Relaxed crystal structures

NaIrB (Fmmm), relaxed in r2SCAN:
{"group": "Fmmm", "cell": {"a": 5.316, "b": 6.521, "c": 10.157}, "sites": [["Na", "8d", 0.25, 0, 0.25], ["Ir", "8h", 0, 0.2097, 0], ["B", "8g", 0.3269, 0, 0]]}

MoSiB (Cmcm), relaxed in r2SCAN:
{"group": "Cmcm", "cell": {"a": 3.134, "b": 13.318, "c": 3.147}, "sites": [["Mo", "4c", 0, 0.1027, 0.25], ["Si", "4c", 0, 0.2978, 0.25], ["B", "4c", 0, 0.4675, 0.25]]}

MgWB (Cmcm), relaxed in r2SCAN:
{"group": "Cmcm", "cell": {"a": 3.134, "b": 16.565, "c": 3.103}, "sites": [["W", "4c", 0, 0.0726, 0.25], ["Mg", "4c", 0, 0.3146, 0.25], ["B", "4c", 0, 0.4679, 0.25]]}
